Relaxed crystal structures

BaTi2O5 (C2), relaxed in PBEsol:
{"group": "C2", "cell": {"a": 16.819, "b": 3.905, "c": 9.404, "beta": 103.01}, "sites": [["Ba", "4c", 0.3682, 0, 0.0161], ["Ba", "2b", 0, 0.502, 0.5], ["Ti", "4c", 0.0389, 0.9753, 0.21], ["Ti", "4c", 0.2066, 0.0114, 0.3726], ["Ti", "4c", 0.3337, 0.5073, 0.305], ["O", "4c", 0.0346, 0.5155, 0.2095], ["O", "4c", 0.1083, 0.0071, 0.4269], ["O", "4c", 0.1526, 0.0076, 0.1842], ["O", "4c", 0.1749, 0.5084, 0.6622], ["O", "4c", 0.2348, 0.5093, 0.3988], ["O", "4c", 0.2895, 0.5051, 0.1208], ["O", "4c", 0.4427, 0.5128, 0.2908], ["O", "2a", 0, 0.0119, 0]]}

Ti2SnO5 (Pbam), relaxed in r2SCAN:
{"group": "Pbam", "cell": {"a": 7.726, "b": 8.596, "c": 5.974}, "sites": [["Sn", "4g", 0.1578, 0.3454, 0], ["Ti", "4e", 0, 0, 0.2452], ["Ti", "4h", 0.1177, 0.6423, 0.5], ["O", "4f", 0, 0.5, 0.2964], ["O", "4g", 0.1541, 0.0502, 0], ["O", "4h", 0.1578, 0.0764, 0.5], ["O", "8i", 0.11, 0.7997, 0.2694]]}

SrTi2O5 (Pbam), relaxed in r2SCAN:
{"group": "Pbam", "cell": {"a": 7.797, "b": 8.673, "c": 5.925}, "sites": [["Sr", "4g", 0.1389, 0.333, 0], ["Ti", "4e", 0, 0, 0.2434], ["Ti", "4h", 0.1153, 0.6396, 0.5], ["O", "4f", 0, 0.5, 0.2942], ["O", "4g", 0.1505, 0.0503, 0], ["O", "4h", 0.1631, 0.0703, 0.5], ["O", "8i", 0.0948, 0.7948, 0.2695]]}

MnTi2O5 (Cmcm), relaxed in r2SCAN:
{"group": "Cmcm", "cell": {"a": 3.72, "b": 9.862, "c": 10.217}, "sites": [["Mn", "4c", 0, 0.1908, 0.25], ["Ti", "8f", 0, 0.1322, 0.5668], ["O", "4c", 0, 0.7936, 0.25], ["O", "8f", 0, 0.0459, 0.1105], ["O", "8f", 0, 0.3139, 0.0587]]}

CrTi2O5 (Cmcm), relaxed in r2SCAN:
{"group": "Cmcm", "cell": {"a": 3.778, "b": 9.659, "c": 9.93}, "sites": [["Cr", "4c", 0, 0.2011, 0.25], ["Ti", "8f", 0, 0.1286, 0.5649], ["O", "4c", 0, 0.7598, 0.25], ["O", "8f", 0, 0.0574, 0.1172], ["O", "8f", 0, 0.3205, 0.0727]]}

MnTi2O5 (Pbam), relaxed in r2SCAN:
{"group": "Pbam", "cell": {"a": 7.653, "b": 8.038, "c": 5.784}, "sites": [["Mn", "4g", 0.1553, 0.3623, 0], ["Ti", "4e", 0, 0, 0.2408], ["Ti", "4h", 0.1263, 0.6508, 0.5], ["O", "4f", 0, 0.5, 0.2766], ["O", "4g", 0.1417, 0.089, 0], ["O", "4h", 0.1418, 0.0983, 0.5], ["O", "8i", 0.1436, 0.807, 0.2594]]}
